Relaxed structures from a DFT study of Au on Hf's site in HfO2 (P21/c)

They can include metastable forms and reference structures, such as a clean host or a free molecule. Learned potentials proposed many of the starting structures, and made any amorphous part.

A periodic cell (AuHf47O96, charge +1), relaxed in HSE06:
144
Lattice="-4.2489 10.3633 -5.2169 4.2489 10.3633 5.2169 11.0918 -5.1816 -5.2374" pbc="T T T"
Hf 7.744 5.399 -8.932
O 6.175 6.517 -7.96
O 6.661 3.867 -7.746
O 6.672 9.041 -7.747
O 3.392 6.078 -7.061
O 8.5 6.07 -7.062
O 8.467 11.246 -7.068
O 8.473 0.862 -7.044
Hf 5.085 4.972 -6.749
Hf 5.073 10.154 -6.746
Hf 7.318 2.381 -6.339
Hf 2.187 7.528 -6.298
Hf 7.312 7.571 -6.327
O 9.015 8.688 -6.066
O 9.019 -1.725 -6.024
O 9.024 3.448 -6.048
O -1.192 8.618 -6.02
O 3.892 8.637 -6.006
O 3.835 3.593 -5.862
O 10.885 -3.928 -5.361
O 5.736 1.271 -5.352
O 10.841 1.255 -5.351
O 10.85 6.439 -5.352
O 0.757 11.488 -5.412
O 10.841 11.632 -5.361
O 0.61 6.421 -5.314
O 5.756 6.433 -5.345
O 5.745 11.619 -5.338
O 6.238 3.91 -5.156
O 1.121 9.022 -5.086
O 6.215 9.104 -5.122
O 8.065 6.913 -4.454
O 8.067 12.062 -4.459
O 8.045 1.715 -4.444
O 2.991 6.758 -4.419
O 2.957 12.09 -4.427
O -2.2 12.198 -4.439
Hf 4.727 2.717 -4.167
Hf 4.654 7.989 -4.153
Hf 9.774 8.002 -4.16
Hf 9.765 13.174 -4.151
Hf 9.775 -2.382 -4.149
Hf 9.758 2.804 -4.144
Hf -0.477 7.993 -4.129
Hf 4.65 13.172 -4.145
Hf 1.775 10.575 -3.764
Hf 6.902 0.204 -3.687
Hf 11.943 0.244 -3.744
Hf 1.661 5.424 -3.667
Hf 6.901 5.392 -3.738
Hf 11.967 5.394 -3.697
Hf 6.877 10.592 -3.71
Hf 11.984 10.573 -3.719
Hf 6.874 15.756 -3.697
Au -0.76 13.128 -3.467
O 8.603 -0.891 -3.412
O 8.599 4.322 -3.44
O -1.639 9.51 -3.424
O 3.479 9.462 -3.419
O 8.586 9.488 -3.416
O 8.559 14.618 -3.37
O 3.462 14.666 -3.415
O 3.236 3.983 -3.102
O 5.324 1.307 -2.751
O 10.398 1.345 -2.734
O 0.185 6.503 -2.718
O 5.302 6.503 -2.734
O 10.415 6.531 -2.736
O 0.226 11.579 -2.721
O 5.315 11.693 -2.726
O 10.425 11.708 -2.744
O 5.303 16.865 -2.714
O 5.752 3.871 -2.615
O 5.804 -1.36 -2.496
O 0.625 3.839 -2.49
O 10.892 3.858 -2.507
O 0.662 9.004 -2.489
O 5.799 9.025 -2.511
O 10.901 9.036 -2.512
O 0.631 14.176 -2.478
O 5.778 14.209 -2.487
O 2.477 0.814 -1.768
O 7.632 0.882 -1.823
O 3.168 3.411 -1.773
O 2.515 6.027 -1.78
O 7.604 6.064 -1.837
O 12.732 6.064 -1.825
O 2.515 11.233 -1.831
O 7.653 11.296 -1.838
O 2.476 16.384 -1.811
Hf 4.243 -0.236 -1.516
Hf -0.922 4.956 -1.51
Hf 9.319 4.965 -1.527
Hf 4.375 5.107 -1.488
Hf -0.887 10.122 -1.511
Hf 4.227 10.156 -1.539
Hf 9.344 10.156 -1.549
Hf 4.203 15.324 -1.533
Hf -0.911 15.409 -1.515
Hf 1.292 2.343 -1.146
Hf 6.385 2.395 -1.066
Hf 11.539 2.383 -1.099
Hf 1.346 7.567 -1.073
Hf 6.484 7.604 -1.085
Hf 11.546 7.553 -1.097
Hf 1.357 12.699 -1.058
Hf 6.438 12.747 -1.07
Hf 1.34 17.92 -1.096
O 8.167 3.461 -0.821
O 13.258 3.476 -0.81
O 3.049 8.657 -0.801
O 8.172 8.669 -0.8
O 3.036 13.818 -0.798
O 9.986 6.44 -0.118
O 4.879 6.537 -0.102
O 4.88 11.639 -0.115
O 5.437 4.056 -0.047
O 0.26 3.922 0.087
O 10.474 3.926 0.107
O 0.23 9.108 0.12
O 5.364 9.133 0.104
O 10.478 9.113 0.105
O 0.236 14.301 0.111
O 5.341 14.295 0.138
O 0.237 19.473 0.111
O 7.2 6.89 0.789
O 12.319 6.872 0.776
O 2.029 6.974 0.828
O 7.222 12.03 0.78
O 2.071 12.07 0.804
O 2.056 17.266 0.803
Hf 3.779 8.012 1.094
Hf 8.92 7.986 1.09
Hf 3.779 13.168 1.084
Hf 5.999 5.385 1.473
Hf 6.031 10.561 1.523
O 2.677 4.514 1.592
O 2.609 9.517 1.814
O 7.733 9.474 1.799
O 2.602 14.672 1.805
O 4.445 6.518 2.489
O 4.452 11.705 2.504
O 4.913 9.026 2.717
Hf 3.344 10.137 3.695

A periodic cell (AuHf47O96, net moment 1 μB), relaxed in HSE06:
144
Lattice="-4.2489 10.3633 -5.2169 4.2489 10.3633 5.2169 11.0918 -5.1816 -5.2374" pbc="T T T"
Hf 7.749 5.382 -8.928
O 6.182 6.474 -7.955
O 6.639 9.013 -7.732
O 6.639 3.697 -7.635
O 8.448 0.839 -7.059
O 8.481 6.031 -7.036
O 3.372 6.051 -7.034
O 8.476 11.222 -7.046
Hf 5.081 10.144 -6.757
Hf 5.081 4.947 -6.736
Hf 7.303 7.55 -6.319
Hf 2.19 7.553 -6.317
Au 7.396 2.504 -6.082
O 9.025 -1.733 -6.026
O 9.115 3.446 -6.043
O 3.877 3.476 -6.011
O 9.019 8.642 -6.042
O -1.204 8.657 -6.021
O 3.891 8.662 -6.029
O 5.789 1.35 -5.417
O 10.866 6.448 -5.36
O 0.628 11.624 -5.354
O 5.721 11.618 -5.352
O 10.87 11.636 -5.41
O 10.851 -3.93 -5.347
O 10.862 1.262 -5.345
O 0.624 6.441 -5.341
O 5.729 6.479 -5.349
O 1.106 9.108 -5.121
O 6.213 9.109 -5.124
O 6.132 4.04 -5.037
O 8.113 1.678 -4.447
O 2.933 6.898 -4.429
O 8.061 6.882 -4.445
O -2.184 12.067 -4.415
O 2.938 12.078 -4.438
O 8.017 12.078 -4.439
Hf 9.768 7.989 -4.151
Hf 9.768 -2.391 -4.148
Hf 4.627 2.826 -4.132
Hf 9.846 2.829 -4.117
Hf -0.465 7.986 -4.139
Hf 4.648 7.988 -4.147
Hf 9.767 13.108 -4.126
Hf -0.463 13.17 -4.144
Hf 4.655 13.169 -4.146
Hf 6.859 0.184 -3.717
Hf 11.992 0.206 -3.719
Hf 1.75 5.401 -3.697
Hf 6.88 5.433 -3.678
Hf 12.006 5.415 -3.715
Hf 1.766 10.577 -3.713
Hf 6.861 10.568 -3.704
Hf 11.968 10.604 -3.72
Hf 6.889 15.752 -3.701
O 8.583 -0.878 -3.428
O 3.458 4.308 -3.398
O 8.582 4.279 -3.424
O 8.536 9.43 -3.417
O -1.623 9.499 -3.414
O 3.471 9.494 -3.419
O 3.476 14.667 -3.417
O 8.623 14.667 -3.414
O 10.283 11.515 -2.933
O 5.309 1.324 -2.771
O 10.424 1.332 -2.742
O 0.192 6.52 -2.725
O 5.309 6.523 -2.726
O 10.419 6.491 -2.749
O 0.191 11.697 -2.735
O 5.295 11.697 -2.732
O 5.315 16.88 -2.738
O 5.793 -1.329 -2.522
O 5.772 3.846 -2.479
O 10.915 3.845 -2.513
O 0.67 3.855 -2.491
O 0.686 9.034 -2.506
O 5.77 9.032 -2.504
O 10.896 8.983 -2.525
O 0.674 14.208 -2.505
O 5.79 14.208 -2.508
O 7.628 0.894 -1.861
O 2.507 0.884 -1.816
O 2.505 6.064 -1.813
O 7.629 6.062 -1.805
O 12.731 6.052 -1.823
O 2.497 11.244 -1.819
O 7.611 11.236 -1.826
O 2.511 16.423 -1.826
Hf -0.863 10.187 -1.553
Hf 9.362 10.178 -1.591
Hf 4.215 -0.215 -1.538
Hf -0.92 4.978 -1.518
Hf 4.218 4.969 -1.519
Hf 9.34 4.966 -1.536
Hf 4.211 10.153 -1.529
Hf -0.89 15.327 -1.529
Hf 4.225 15.332 -1.536
Hf 1.315 2.377 -1.089
Hf 6.446 2.378 -1.105
Hf 11.561 2.365 -1.094
Hf 1.329 7.556 -1.097
Hf 6.447 7.577 -1.09
Hf 11.554 7.553 -1.108
Hf 6.435 12.73 -1.096
Hf 1.336 12.756 -1.088
Hf 1.334 17.919 -1.1
O 13.271 3.449 -0.816
O 3.034 3.467 -0.798
O 8.155 3.47 -0.81
O 3.039 8.651 -0.802
O 8.157 8.657 -0.812
O 3.044 13.84 -0.798
O 4.877 6.442 -0.123
O 9.994 6.442 -0.131
O 4.868 11.621 -0.116
O 0.236 3.921 0.119
O 5.349 3.925 0.111
O 10.471 3.927 0.097
O 0.248 9.121 0.112
O 5.351 9.108 0.112
O 10.457 9.138 0.082
O 0.232 14.295 0.104
O 5.352 14.291 0.111
O 0.233 19.462 0.149
O 2.067 6.902 0.801
O 7.187 6.902 0.791
O 12.295 6.899 0.792
O 2.077 12.092 0.8
O 7.19 12.065 0.785
O 2.078 17.264 0.782
Hf 3.786 7.988 1.082
Hf 8.894 7.992 1.056
Hf 3.789 13.185 1.095
Hf 6.01 5.398 1.51
Hf 6 10.581 1.521
O 2.612 4.304 1.8
O 2.614 9.492 1.813
O 7.717 9.485 1.804
O 2.604 14.67 1.825
O 4.448 6.513 2.471
O 4.44 11.702 2.498
O 4.917 9.034 2.73
Hf 3.349 10.133 3.714

A periodic cell (AuHf47O96, charge -1), relaxed in HSE06:
144
Lattice="-4.2489 10.3633 -5.2169 4.2489 10.3633 5.2169 11.0918 -5.1816 -5.2374" pbc="T T T"
Hf 7.725 5.384 -8.916
O 6.164 6.519 -7.939
O 6.655 3.85 -7.743
O 6.664 9.038 -7.743
O 8.474 0.856 -7.04
O 3.359 6.035 -7.024
O 8.479 6.038 -7.022
O 8.454 11.251 -7.036
Hf 5.082 4.964 -6.754
Hf 5.067 10.157 -6.763
Hf 7.294 2.364 -6.326
Hf 2.185 7.551 -6.309
Hf 7.298 7.561 -6.316
O 3.925 3.431 -6.065
O 9.018 3.435 -6.052
O 9.007 8.674 -6.052
O 9.029 -1.731 -6.042
O -1.185 8.607 -6.035
O 3.913 8.635 -6.045
O 5.737 1.251 -5.354
O 10.836 1.266 -5.358
O 10.853 6.441 -5.352
O 0.773 11.477 -5.408
O 10.883 -3.933 -5.324
O 0.624 6.411 -5.335
O 5.737 6.435 -5.343
O 5.754 11.614 -5.342
O 10.841 11.633 -5.35
O 6.229 3.927 -5.15
O 1.114 9.028 -5.096
O 6.219 9.104 -5.121
O 8.039 1.726 -4.438
O 2.931 6.918 -4.424
O 8.047 6.915 -4.435
O 2.969 12.089 -4.414
O 8.05 12.093 -4.422
O -2.246 12.18 -4.321
Hf 9.785 -2.379 -4.159
Hf 9.751 2.813 -4.151
Hf 9.767 7.992 -4.155
Hf 4.655 13.175 -4.152
Hf 9.766 13.179 -4.154
Hf 4.656 2.812 -4.149
Hf -0.458 7.97 -4.13
Hf 4.655 7.984 -4.145
Hf 1.778 10.575 -3.766
Hf 6.872 0.223 -3.696
Hf 11.939 0.252 -3.736
Hf 1.782 5.394 -3.7
Hf 6.862 5.394 -3.713
Hf 11.985 5.389 -3.696
Hf 6.871 10.579 -3.709
Hf 11.986 10.571 -3.71
Hf 6.873 15.764 -3.703
O 3.528 4.377 -3.504
O 8.604 -0.865 -3.44
O 8.602 4.334 -3.448
O -1.638 9.493 -3.422
O 3.497 9.495 -3.432
O 8.598 9.502 -3.435
Au -0.769 13.121 -3.43
O 3.481 14.677 -3.426
O 8.601 14.69 -3.435
O 5.294 1.331 -2.76
O 10.401 1.355 -2.739
O 0.182 6.502 -2.726
O 5.325 6.532 -2.735
O 10.426 6.527 -2.738
O 0.227 11.57 -2.716
O 5.316 11.702 -2.732
O 10.418 11.7 -2.743
O 5.299 16.878 -2.731
O 5.801 3.833 -2.576
O 5.794 -1.342 -2.51
O 0.67 3.849 -2.514
O 10.902 3.858 -2.512
O 0.67 9.007 -2.497
O 5.795 9.035 -2.506
O 10.898 9.029 -2.509
O 0.642 14.175 -2.472
O 5.79 14.213 -2.506
O 2.486 0.812 -1.771
O 7.623 0.876 -1.832
O 2.504 6.066 -1.814
O 7.617 6.05 -1.825
O 12.733 6.052 -1.81
O 2.512 11.233 -1.824
O 7.609 11.218 -1.808
O 2.476 16.376 -1.809
Hf 4.24 -0.222 -1.525
Hf 4.242 4.929 -1.514
Hf -0.889 4.96 -1.534
Hf 9.322 4.964 -1.537
Hf -0.895 10.113 -1.512
Hf 4.226 10.149 -1.535
Hf 9.329 10.141 -1.535
Hf 4.209 15.326 -1.539
Hf -0.921 15.4 -1.501
Hf 1.428 2.423 -1.079
Hf 6.388 2.4 -1.063
Hf 11.545 2.398 -1.092
Hf 1.338 7.554 -1.098
Hf 6.428 7.551 -1.099
Hf 11.554 7.559 -1.095
Hf 6.438 12.739 -1.096
Hf 1.345 17.912 -1.1
O 3.064 3.455 -1.019
Hf 1.366 12.7 -1.049
O 8.211 3.428 -0.84
O 13.279 3.468 -0.824
O 8.161 8.627 -0.826
O 3.04 8.66 -0.807
O 3.044 13.818 -0.798
O 9.988 6.435 -0.124
O 4.833 6.484 -0.117
O 4.868 11.62 -0.121
O 5.547 4.047 -0.037
O 0.241 3.95 0.098
O 10.491 3.934 0.104
O 0.224 9.117 0.117
O 5.357 9.116 0.105
O 10.464 9.103 0.1
O 0.232 14.299 0.117
O 5.359 14.276 0.103
O 0.25 19.466 0.108
O 7.174 6.889 0.786
O 12.299 6.91 0.797
O 2.023 6.966 0.822
O 2.077 12.078 0.814
O 7.165 12.104 0.814
O 2.061 17.256 0.8
Hf 3.783 7.99 1.081
Hf 8.893 7.984 1.069
Hf 3.814 13.167 1.096
Hf 5.982 5.367 1.452
Hf 6.014 10.576 1.526
O 2.642 4.505 1.706
O 2.621 9.515 1.81
O 7.731 9.494 1.772
O 2.605 14.661 1.804
O 4.436 6.512 2.497
O 4.453 11.699 2.495
O 4.924 9.021 2.715
Hf 3.38 10.166 3.699

A periodic cell (AuHf47O96, charge -2, net moment 1 μB), relaxed in HSE06:
144
Lattice="-4.2489 10.3633 -5.2169 4.2489 10.3633 5.2169 11.0918 -5.1816 -5.2374" pbc="T T T"
Au 7.83 5.196 -8.885
O 6.015 6.577 -7.846
O 6.695 9.042 -7.743
O 6.422 3.631 -7.607
O 8.485 0.863 -7.051
O 3.314 6.007 -7.015
O 8.519 6.067 -6.988
O 8.478 11.239 -7.032
Hf 5.087 4.965 -6.76
Hf 5.098 10.126 -6.769
Hf 7.291 7.523 -6.353
Hf 7.293 2.333 -6.304
Hf 2.202 7.544 -6.317
O 9.024 8.645 -6.05
O 8.983 -1.687 -6.03
O 3.888 3.461 -6.003
O 9.008 3.45 -6.044
O -1.176 8.604 -6.043
O 3.922 8.618 -6.038
O 10.726 -3.803 -5.493
O 10.853 1.272 -5.356
O 10.856 11.603 -5.351
O 5.734 1.239 -5.339
O 0.651 6.404 -5.344
O 5.734 6.419 -5.3
O 10.868 6.439 -5.347
O 0.63 11.607 -5.333
O 5.736 11.61 -5.349
O 6.22 3.917 -5.075
O 1.131 9.092 -5.12
O 6.218 9.1 -5.126
O 8.051 1.706 -4.402
O 2.93 6.91 -4.408
O 8.042 6.898 -4.43
O 2.934 12.08 -4.418
O 8.04 12.073 -4.428
O -2.187 12.312 -4.428
Hf 9.766 2.802 -4.157
Hf -0.413 7.939 -4.151
Hf 9.759 7.974 -4.163
Hf -0.478 13.175 -4.152
Hf 9.813 -2.44 -4.148
Hf 4.66 2.805 -4.136
Hf 4.659 7.979 -4.144
Hf 4.651 13.158 -4.148
Hf 9.753 13.169 -4.132
Hf 6.89 0.189 -3.693
Hf 11.993 0.217 -3.718
Hf 1.775 5.374 -3.691
Hf 6.871 5.392 -3.705
Hf 11.986 5.397 -3.715
Hf 1.752 10.566 -3.692
Hf 6.872 10.567 -3.715
Hf 11.991 10.565 -3.724
Hf 6.866 15.76 -3.709
O 8.604 -0.89 -3.42
O 3.504 4.329 -3.43
O 8.594 4.309 -3.431
O -1.405 9.469 -3.409
O 3.499 9.504 -3.432
O 8.577 9.468 -3.428
O 3.481 14.672 -3.429
O 8.551 14.678 -3.441
O 10.412 11.591 -2.768
O 5.317 1.324 -2.725
O 10.418 1.332 -2.742
O 0.208 6.499 -2.723
O 5.314 6.523 -2.717
O 10.4 6.497 -2.748
O 0.219 11.707 -2.716
O 5.315 11.688 -2.742
O 5.286 16.878 -2.737
O 5.795 -1.347 -2.508
O 0.68 3.841 -2.498
O 5.797 3.839 -2.496
O 10.897 3.838 -2.52
O 0.778 9.014 -2.476
O 5.796 9.022 -2.507
O 10.897 8.993 -2.521
O 0.686 14.224 -2.481
O 5.776 14.193 -2.509
O 2.506 0.847 -1.799
O 7.618 0.845 -1.801
O 2.515 6.048 -1.804
O 7.611 6.038 -1.804
O 12.701 6.045 -1.833
O 2.522 11.236 -1.811
O 7.62 11.222 -1.82
O 2.503 16.398 -1.8
Hf 9.341 10.133 -1.55
Hf 4.219 -0.228 -1.522
Hf -0.892 4.949 -1.514
Hf 4.246 4.97 -1.524
Hf 9.335 4.961 -1.542
Hf -0.887 10.137 -1.527
Hf 4.229 10.146 -1.538
Hf -0.895 15.33 -1.522
Hf 4.221 15.317 -1.536
Hf 6.439 2.365 -1.09
Hf 11.555 2.376 -1.103
Hf 1.345 7.553 -1.087
Hf 6.441 7.552 -1.087
Hf 11.56 7.555 -1.096
Hf 1.33 12.737 -1.092
Hf 6.452 12.734 -1.093
Hf 1.319 17.932 -1.08
Hf 1.344 2.361 -1.046
O 3.1 3.469 -0.869
O 8.166 3.44 -0.827
O 13.235 3.481 -0.816
O 3.07 8.639 -0.805
O 8.157 8.629 -0.817
O 3.056 13.814 -0.809
O 4.873 6.442 -0.104
O 9.975 6.433 -0.133
O 4.886 11.612 -0.136
O 5.391 3.937 0.101
O 10.455 3.923 0.096
O 0.234 3.967 0.103
O 0.236 9.108 0.111
O 5.369 9.105 0.105
O 10.46 9.102 0.098
O 0.247 14.275 0.114
O 5.362 14.271 0.111
O 0.186 19.417 0.058
O 2.066 6.932 0.815
O 7.18 6.902 0.803
O 12.273 6.912 0.798
O 2.08 12.076 0.798
O 7.188 12.078 0.803
O 2.076 17.265 0.806
Hf 3.793 8 1.094
Hf 8.901 7.982 1.074
Hf 3.802 13.157 1.088
Hf 6.003 5.392 1.529
Hf 6.013 10.575 1.518
O 2.67 4.403 1.778
O 2.614 9.499 1.805
O 7.74 9.491 1.797
O 2.621 14.656 1.807
O 4.457 11.676 2.449
O 4.453 6.536 2.504
O 4.933 9.036 2.71
Hf 3.36 10.172 3.712

A periodic cell (AuHf47O96, charge -3), relaxed in HSE06:
144
Lattice="-4.2489 10.3633 -5.2169 4.2489 10.3633 5.2169 11.0918 -5.1816 -5.2374" pbc="T T T"
Hf 7.743 5.327 -8.912
O 6.187 6.519 -7.95
O 6.629 3.812 -7.729
O 6.653 9.046 -7.731
O 8.497 0.875 -7.044
O 8.461 5.99 -6.996
O 3.367 6.054 -7.016
O 8.455 11.255 -6.988
Hf 5.089 4.976 -6.756
Hf 5.071 10.162 -6.758
Hf 7.325 2.368 -6.312
Hf 2.174 7.575 -6.29
Hf 7.327 7.557 -6.33
O 3.938 3.44 -6.089
O 9.008 -1.701 -6.021
O 9.017 3.449 -5.983
O 3.908 8.649 -6.03
O -1.221 8.676 -5.987
O 9.028 8.652 -6.034
O 5.754 1.254 -5.355
O 10.852 1.278 -5.351
O 0.799 11.488 -5.41
O 10.838 -3.891 -5.325
O 0.636 6.409 -5.329
O 5.741 6.445 -5.347
O 10.831 6.459 -5.292
O 5.753 11.619 -5.34
O 10.858 11.633 -5.34
O 6.232 3.934 -5.144
O 1.097 9.04 -5.063
O 6.222 9.107 -5.123
O -1.989 11.365 -4.837
O 8.049 1.714 -4.419
O 2.931 6.926 -4.414
O 8.039 6.919 -4.427
O 2.974 12.103 -4.413
O 8.039 12.109 -4.402
Hf 9.796 -2.367 -4.158
Hf 4.662 2.818 -4.161
Hf 9.762 2.819 -4.144
Hf -0.458 7.972 -4.107
Hf 4.648 8.002 -4.139
Hf 9.767 7.985 -4.13
Hf 4.652 13.184 -4.147
Hf 9.762 13.165 -4.146
Au -1.603 13.03 -3.805
Hf 6.865 0.224 -3.679
Hf 11.99 0.256 -3.696
Hf 1.783 5.385 -3.7
Hf 6.863 5.399 -3.711
Hf 11.991 5.42 -3.701
Hf 1.725 10.637 -3.708
Hf 6.873 10.576 -3.711
Hf 11.99 10.575 -3.703
Hf 6.877 15.776 -3.695
O 3.543 4.392 -3.536
O 8.588 -0.874 -3.418
O 8.599 4.332 -3.427
O 3.477 9.505 -3.425
O 8.597 9.507 -3.428
O 3.486 14.685 -3.422
O 8.608 14.707 -3.442
O -1.696 9.323 -3.27
O 5.308 1.349 -2.766
O 10.414 1.352 -2.73
O 0.186 6.488 -2.721
O 5.322 6.534 -2.731
O 10.424 6.528 -2.709
O 5.336 11.714 -2.741
O 10.421 11.682 -2.74
O 5.319 16.899 -2.724
O 5.804 3.842 -2.576
O 0.262 11.575 -2.579
O 5.768 -1.313 -2.472
O 0.662 3.837 -2.529
O 10.905 3.862 -2.506
O 0.69 8.988 -2.488
O 5.795 9.037 -2.514
O 10.891 9.029 -2.476
O 5.797 14.232 -2.51
O 0.795 14.344 -2.329
O 2.584 0.928 -2.025
O 7.633 0.888 -1.828
O 2.509 6.072 -1.815
O 7.62 6.052 -1.828
O 12.737 6.076 -1.81
O 7.616 11.218 -1.819
O 2.594 11.32 -1.838
O 2.557 16.48 -1.838
Hf 4.212 10.158 -1.553
Hf 4.206 -0.189 -1.503
Hf 4.245 4.927 -1.516
Hf -0.866 4.954 -1.524
Hf 9.328 4.965 -1.529
Hf -0.853 10.147 -1.505
Hf 9.328 10.143 -1.523
Hf -0.856 15.342 -1.505
Hf 4.203 15.335 -1.538
Hf 1.443 2.328 -1.118
Hf 6.39 2.405 -1.055
Hf 11.551 2.392 -1.092
O 3.035 3.463 -1.109
Hf 6.42 7.534 -1.082
Hf 1.341 7.555 -1.091
Hf 11.55 7.568 -1.074
Hf 1.304 12.748 -1.117
Hf 6.447 12.749 -1.117
Hf 1.35 17.918 -1.102
O 8.214 3.436 -0.833
O 13.273 3.478 -0.816
O 8.152 8.625 -0.828
O 3.031 8.682 -0.798
O 3.059 13.846 -0.784
O 9.99 6.434 -0.114
O 4.809 6.476 -0.106
O 4.886 11.622 -0.133
O 5.531 4.042 -0.044
O 10.492 3.944 0.111
O 0.232 3.968 0.1
O 0.242 9.136 0.124
O 5.354 9.097 0.087
O 10.446 9.101 0.126
O 5.381 14.273 0.101
O 0.228 19.459 0.118
O 0.223 14.282 0.177
O 7.206 12.088 0.729
O 7.166 6.865 0.772
O 12.3 6.92 0.806
O 2.028 6.99 0.835
O 2.081 12.074 0.789
O 2.089 17.21 0.769
Hf 3.793 8.003 1.093
Hf 8.863 7.97 1.081
Hf 3.794 13.173 1.076
Hf 5.93 5.312 1.502
Hf 6.02 10.585 1.463
O 2.717 4.609 1.808
O 2.62 9.522 1.825
O 7.714 9.459 1.77
O 2.591 14.641 1.829
O 4.452 6.574 2.517
O 4.454 11.688 2.486
O 4.937 9.062 2.722
Hf 3.371 10.173 3.706

A periodic cell (AuHf47O96, charge -3), relaxed in HSE06:
144
Lattice="-4.2489 10.3633 -5.2169 4.2489 10.3633 5.2169 11.0918 -5.1816 -5.2374" pbc="T T T"
Hf 7.761 5.399 -8.922
O 6.167 6.502 -7.95
O 6.645 3.835 -7.735
O 6.628 9.02 -7.718
O 8.5 0.912 -7.013
O 3.356 6.027 -7.017
O 8.478 6.05 -7.038
O 8.487 11.229 -7.035
Hf 5.087 4.959 -6.764
Hf 5.091 10.159 -6.748
Hf 7.35 2.401 -6.323
Hf 2.202 7.569 -6.314
Hf 7.312 7.55 -6.312
O 3.926 8.625 -6.058
O 9.007 -1.717 -5.971
O 3.913 3.451 -6.049
O 9.047 3.506 -6.014
O 8.99 8.631 -6.047
O -1.216 8.706 -5.992
O 5.767 1.27 -5.369
O 5.721 6.427 -5.353
O 0.649 11.634 -5.399
O 10.867 11.694 -5.397
O 10.832 -3.902 -5.344
O 10.859 1.274 -5.33
O 0.645 6.457 -5.34
O 5.742 11.628 -5.337
O 10.682 6.329 -5.199
O 6.224 3.937 -5.129
O 1.106 9.102 -5.12
O 6.211 9.116 -5.119
O 11.165 9.246 -5.049
O 8.061 1.746 -4.415
O 2.94 6.893 -4.427
O 7.999 6.935 -4.41
O -2.187 12.07 -4.438
O 2.936 12.082 -4.425
O 8.056 12.086 -4.429
Hf 4.663 2.803 -4.169
Hf 9.793 2.837 -4.161
Hf 4.662 7.979 -4.15
Hf 9.823 7.966 -4.188
Hf 9.79 13.16 -4.17
Hf 9.766 -2.378 -4.126
Hf -0.477 7.998 -4.12
Hf -0.431 13.168 -4.105
Hf 4.637 13.177 -4.129
Hf 6.885 0.229 -3.719
Hf 12.001 0.213 -3.69
Hf 1.75 5.38 -3.711
Hf 6.885 5.406 -3.714
Hf 11.968 5.444 -3.727
Hf 1.728 10.574 -3.717
Hf 6.894 10.572 -3.702
Hf 12.007 10.56 -3.74
Hf 6.875 15.758 -3.703
O 3.509 9.479 -3.472
O 3.504 14.745 -3.464
O 8.598 -0.847 -3.424
O 3.476 4.295 -3.433
O 8.593 4.319 -3.415
O -1.684 9.436 -3.384
O 8.58 9.483 -3.415
O 8.597 14.68 -3.444
O 0.078 11.572 -2.893
O 5.322 1.342 -2.767
O 10.445 11.684 -2.771
O 10.418 1.334 -2.728
O 0.184 6.49 -2.727
O 5.308 6.509 -2.737
O 10.41 6.529 -2.667
O 5.311 11.688 -2.729
O 5.335 16.923 -2.73
O 0.61 14.341 -2.643
O 5.792 -1.311 -2.503
O 5.789 3.843 -2.533
O 10.891 3.837 -2.511
O 0.667 3.864 -2.491
O 0.669 8.979 -2.522
O 5.799 9.019 -2.512
O 10.906 9.022 -2.477
O 5.777 14.215 -2.51
O 2.569 16.593 -1.952
O 2.53 0.911 -1.834
O 7.615 0.864 -1.815
O 2.501 6.031 -1.83
O 7.614 6.039 -1.815
O 2.404 10.944 -1.813
O 7.625 11.245 -1.824
O 12.67 5.979 -1.707
Hf 9.348 10.147 -1.563
Hf 4.223 -0.204 -1.539
Hf -0.898 4.968 -1.468
Hf 4.222 4.952 -1.542
Hf 9.35 4.972 -1.532
Hf 4.223 10.115 -1.546
Hf -0.809 10.241 -1.507
Hf -0.852 15.279 -1.514
Hf 4.222 15.408 -1.547
Au 2.476 12.886 -1.417
Hf 1.327 2.38 -1.081
Hf 6.446 2.387 -1.113
Hf 11.565 2.369 -1.104
Hf 1.328 7.55 -1.099
Hf 6.451 7.552 -1.099
Hf 11.551 7.553 -1.082
Hf 6.417 12.738 -1.085
Hf 1.33 17.944 -1.115
O 13.282 3.445 -0.829
O 3.04 3.479 -0.794
O 8.174 3.452 -0.816
O 3.094 8.562 -0.84
O 8.164 8.657 -0.823
O 2.861 14.552 -0.384
O 4.879 6.417 -0.129
O 9.981 6.437 -0.099
O 4.889 11.585 -0.105
O 5.382 3.912 0.049
O 0.236 3.931 0.128
O 10.472 3.926 0.104
O 0.313 9.077 0.101
O 5.361 9.093 0.108
O 10.459 9.117 0.113
O 5.375 14.262 0.082
O 0.236 19.507 0.107
O 7.196 6.922 0.741
O 2.09 6.87 0.792
O 12.275 6.931 0.846
O 7.205 12.072 0.778
O 2.094 17.24 0.765
Hf 3.78 7.998 1.085
Hf 8.888 8.003 1.069
O 2.087 12.09 1.103
Hf 3.679 13.225 1.113
Hf 5.974 5.406 1.5
Hf 5.988 10.599 1.519
O 2.527 4.233 1.833
O 2.612 9.481 1.809
O 7.716 9.497 1.801
O 2.537 14.624 2.02
O 4.432 6.565 2.482
O 4.459 11.715 2.524
O 4.936 9.065 2.716
Hf 3.339 10.167 3.695
